Relaxed surfaces of InSe2MgCdAs (P3m1)

Miller indices refer to the conventional cell with roughly a = 4.3 Å, c = 10.5 Å. A slab's termination, or an adsorbate's site, needn't be the most stable one. Unless it was free, the lattice is the bulk crystal's, which may come from another functional.

A (11-20) slab (5 As, 5 Cd, 5 In, 5 Mg and 10 Se atoms), relaxed in r2SCAN:
30
Lattice="7.4268 0 0 0 10.5226 0 0 0 22.9557" pbc="T T F"
As 4.832 9.819 6.873
Se 2.492 6.063 6.994
Se 0.017 2.633 7.185
Cd 4.704 7.323 7.609
In 7.12 0.098 7.697
Mg 2.26 3.69 7.682
Cd 1.353 6.919 9.221
In 3.853 10.453 9.235
Mg 6.267 3.475 9.312
Se 6.263 6.024 9.309
As 1.374 9.569 9.343
Se 3.812 2.629 9.386
Se 0.07 2.621 11.478
Mg 2.544 3.455 11.478
Se 2.536 6.006 11.478
Cd 5.04 6.996 11.478
As 5.009 9.649 11.478
In 0.096 10.422 11.478
Se 3.812 2.629 13.57
Mg 6.267 3.475 13.643
Se 6.263 6.024 13.647
As 1.374 9.569 13.613
Cd 1.353 6.919 13.735
In 3.853 10.453 13.721
In 7.12 0.098 15.259
Mg 2.26 3.69 15.274
Cd 4.704 7.323 15.347
Se 0.017 2.633 15.771
Se 2.492 6.063 15.962
As 4.832 9.819 16.083

A (01-14) slab (5 As, 5 Cd, 5 In, 5 Mg and 10 Se atoms), relaxed in r2SCAN with the first 6 atoms held:
30
Lattice="4.2879 0 0 0 18.2031 0 0 0 23.0832" pbc="T T F"
As 0 1.537 11.499
In 2.144 3.03 11.533
Se 0 7.616 11.483
Mg 2.144 9.101 11.529
Cd 2.144 15.185 11.506
Se 0 13.601 11.6
As 0 13.471 6.869
Se 0 7.406 7.139
Se 0 1.521 7.158
In 2.144 14.728 7.598
Mg 2.144 2.675 7.751
Cd 2.144 8.7 7.79
Cd 0 12.279 9.209
Mg 0 6.108 9.318
As 2.144 16.692 9.336
In 0 18.178 9.347
Se 2.144 4.643 9.362
Se 2.144 10.633 9.506
As 2.144 4.595 13.649
Se 2.144 10.664 13.602
In 0 6.081 13.75
Mg 0 12.194 13.73
Se 2.144 16.684 13.735
Cd 0 0.082 13.761
In 2.144 8.723 15.332
Mg 2.144 14.746 15.337
Cd 2.144 2.641 15.389
Se 0 13.531 15.869
As 0 7.475 16.04
Se 0 1.377 16.081

A (01-13) slab (5 As, 5 Cd, 5 In, 5 Mg and 10 Se atoms), relaxed in r2SCAN with the first 10 atoms held:
30
Lattice="4.2879 0 0 -2.1439 15.3241 0 0 0 26.4287" pbc="T T F"
Se 2.144 4.548 11.336
Mg 0 6.011 11.589
Se 2.144 10.457 12.29
Cd 0 12.039 12.418
As 0 1.226 13.05
In 2.144 2.7 13.292
Se 0 7.247 13.886
Mg 2.144 8.711 14.139
Se 0 13.157 14.84
Cd 2.144 14.738 14.968
Se 2.144 4.953 7.069
As 2.144 11.074 7.62
Cd 0 6.088 7.888
In 0 12.193 8.547
Se 0 1.831 8.761
Mg 2.144 3.209 8.948
Cd 2.144 9.465 9.683
Se 0 7.837 9.841
In 0 0.052 10.603
As 0 13.881 10.561
As 2.144 4.032 15.602
In 0 5.5 15.933
Se 2.144 9.957 16.422
Mg 0 11.425 16.703
Cd 2.144 1.928 17.039
Se 0 0.535 17.576
In 2.144 7.833 17.92
As 0 6.497 18.434
Mg 2.144 13.595 18.702
Se 0 12.37 19.072

A (10-10) slab (8 As, 8 Cd, 8 In, 8 Mg and 16 Se atoms), relaxed in r2SCAN with the first 16 atoms held:
48
Lattice="8.5757 0 0 0 10.5226 0 0 0 27.9958" pbc="T T F"
In 0 0 12.141
In 4.288 0 12.141
Se 0 2.692 12.141
Se 4.288 2.692 12.141
Mg 2.144 3.512 13.379
Mg 6.432 3.512 13.379
Se 2.144 6.056 13.379
Se 6.432 6.056 13.379
Cd 0 7.049 14.617
Cd 4.288 7.049 14.617
As 0 9.687 14.617
As 4.288 9.687 14.617
In 2.144 0 15.855
In 6.432 0 15.855
Se 2.144 2.692 15.855
Se 6.432 2.692 15.855
As 0.005 9.987 6.852
As 4.293 9.987 6.852
Cd 0.006 7.856 8.106
Cd 4.293 7.856 8.106
In 2.149 0.248 8.212
In 6.437 0.248 8.212
Se 2.146 2.853 8.371
Se 6.434 2.853 8.371
Mg 0.002 3.391 9.572
Mg 4.29 3.391 9.572
Se 0.007 6.02 9.84
Se 4.295 6.02 9.84
As 2.145 9.803 10.819
As 6.433 9.803 10.819
Cd 2.152 7.194 10.96
Cd 6.439 7.194 10.96
Mg 4.277 3.545 17.062
Mg 8.565 3.545 17.062
Se 0.145 6.104 17.214
Se 4.433 6.104 17.214
As 2.353 9.698 18.411
As 6.641 9.698 18.411
Cd 2.298 7.027 18.52
Cd 6.586 7.027 18.52
In 0.242 0.448 19.093
In 4.53 0.448 19.093
Se 3.711 2.794 19.491
Se 7.999 2.794 19.491
Mg 0.257 5.034 20.388
Mg 4.545 5.034 20.388
Se 2.381 6.185 21.004
Se 6.669 6.185 21.004
